Relaxed point defects in MnLi3K2O4 (I41/acd)

Each is one defect in a periodic cell, named by the atoms that it adds and removes. Nearby atoms may have rearranged, and its site needn't be the most stable one. Unless it was free, the lattice is the bulk crystal's, which may come from another functional.

One O vacancy (K16Li24Mn8O31), relaxed in r2SCAN+U:
79
Lattice="-7.0711 7.0711 0 7.0711 7.0711 0 -10.6066 -10.6066 -10.7698" pbc="T T T"
K -12.452 -4.519 -10.709
K -8.988 -2.32 -10.675
O -10.695 -0.03 -9.016
O -7.161 -7.043 -8.916
O -3.523 -3.45 -8.89
O -7.154 3.509 -8.871
O -10.672 -3.61 -8.794
O -7.11 -3.473 -8.839
O -7.15 -0.037 -8.825
O -3.561 0 -8.681
Mn -14.134 -1.765 -8.299
Li -8.847 -6.877 -8.216
Li -3.862 -1.776 -8.222
Li -8.864 3.258 -8.191
Li -10.709 -1.753 -8.096
Mn -7.155 -1.757 -8.064
Li -8.966 -0.003 -8.052
Mn -10.715 1.747 -8.085
Li -7.074 -5.24 -8.03
Li -8.878 -3.554 -8.033
Li -12.459 0.047 -8.013
Li -5.419 0.044 -7.976
Li -7.143 1.732 -7.977
Mn -3.602 1.771 -7.998
Li -5.352 -3.545 -7.945
Li -5.351 3.558 -7.945
O -8.867 -1.78 -7.271
O -8.937 -5.298 -7.246
O -5.46 -1.737 -7.226
O -5.31 1.782 -7.21
O -5.441 5.333 -7.167
O -8.922 1.735 -7.09
O -5.39 -5.291 -7.038
K -7.674 0.056 -5.381
K -0.208 0.321 -5.443
K -4.003 6.908 -5.448
K -6.634 -3.383 -5.291
K -4.158 0.03 -5.321
K -3.035 3.543 -5.346
K -6.6 3.562 -5.329
K -10.384 3.095 -5.239
O -1.828 -1.748 -3.64
O -5.357 1.741 -3.471
O -1.69 1.841 -3.509
O -5.218 5.288 -3.496
O -1.813 5.339 -3.461
O 1.716 1.774 -3.447
O 1.797 5.299 -3.446
O -1.721 8.833 -3.438
Mn -3.515 -1.755 -2.771
Li -1.78 0.034 -2.836
Li -8.801 3.579 -2.806
Li -7.073 5.319 -2.772
Li -3.524 1.772 -2.685
Mn -0.003 1.79 -2.66
Li -5.267 3.512 -2.724
Li 1.794 3.526 -2.673
Li -1.732 3.587 -2.697
Mn -3.531 5.311 -2.66
Li -5.326 7.05 -2.736
Li -1.794 7.1 -2.664
Li 1.75 7.054 -2.651
Mn 0.002 8.836 -2.679
Li -0.012 5.333 -2.643
Li -3.536 8.826 -2.628
O -3.515 -0.047 -1.968
O -0.037 0.041 -1.983
O -7.054 3.515 -1.998
O 3.578 3.615 -1.969
O 0.019 3.5 -1.855
O -3.514 3.586 -1.903
O -3.571 7.023 -1.883
O -0.012 7.137 -1.841
K 1.777 4.778 -0.084
K -5.38 8.159 -0.057
K -1.765 9.719 -0.096
K -1.862 2.546 -0.008
K 5.302 6.142 -0.016
K 1.687 11.713 -0.015
